Relaxed structures: SnO on arsenene

In the stack, the two sheets are strained by up to about 3% to share a cell.

The stack (As30O24Sn24), relaxed in r2SCAN+rVV10:
78
Lattice="10.6615 0 0 -5.3307 15.6916 0 0 0 21.6323" pbc="T T F"
As 7.109 0.009 7.021
As 1.776 3.125 6.967
As 5.333 3.137 7.015
As 8.885 3.139 7.022
As -0.003 6.274 6.997
As 3.556 6.277 6.985
As 7.106 6.273 7.025
As -1.774 9.404 7.013
As 1.776 9.425 6.987
As 5.328 9.407 7.009
As -3.554 12.53 6.994
As 0.004 12.552 7.009
As 3.552 12.559 7.007
As -1.77 15.674 6.988
As 5.324 15.678 6.995
As 1.781 1.041 8.345
As 5.316 1.05 8.383
As 8.895 1.051 8.389
As 0.022 4.187 8.365
As 3.534 4.189 8.353
As 7.105 4.191 8.399
As -1.771 7.323 8.389
As 1.781 7.337 8.351
As 5.318 7.324 8.383
As 0.005 10.466 8.376
As 3.549 10.471 8.371
As 7.107 10.455 8.38
As -1.787 13.593 8.368
As 1.777 13.612 8.385
As 5.342 13.595 8.372
Sn 1.64 1.487 12.273
Sn 6.973 1.478 12.261
Sn -1.034 4.09 12.266
Sn 4.317 4.091 12.269
Sn 1.642 6.699 12.27
Sn 6.977 6.705 12.256
Sn -1.029 9.321 12.257
Sn 4.311 9.318 12.259
Sn -3.689 11.947 12.255
Sn 1.642 11.935 12.256
Sn -1.017 14.562 12.262
Sn 4.305 14.56 12.26
O -2.356 8.015 13.447
O 0.309 8.015 13.448
O 5.643 8.014 13.446
O -2.356 10.634 13.442
O 0.309 10.63 13.445
O 2.978 10.63 13.444
O 5.643 10.633 13.442
O -2.354 13.25 13.445
O 0.311 13.246 13.446
O 2.973 13.246 13.444
O 5.638 13.249 13.447
O 0.309 0.171 13.454
O 2.975 0.172 13.453
O 5.642 0.172 13.453
O 8.305 0.171 13.451
O 0.307 2.789 13.459
O 2.979 2.788 13.459
O 5.645 2.784 13.457
O 8.304 2.785 13.456
O 0.306 5.397 13.455
O 2.978 5.398 13.457
O 5.644 5.402 13.453
O 8.304 5.402 13.453
O 2.975 8.014 13.45
Sn 4.309 1.478 14.644
Sn 9.636 1.478 14.644
Sn 1.642 4.094 14.647
Sn 6.974 4.094 14.646
Sn -1.022 6.709 14.641
Sn 4.312 6.709 14.641
Sn 1.641 9.324 14.636
Sn 6.973 9.324 14.634
Sn -1.024 11.939 14.635
Sn 4.307 11.939 14.635
Sn -3.686 14.553 14.639
Sn 1.645 14.553 14.639
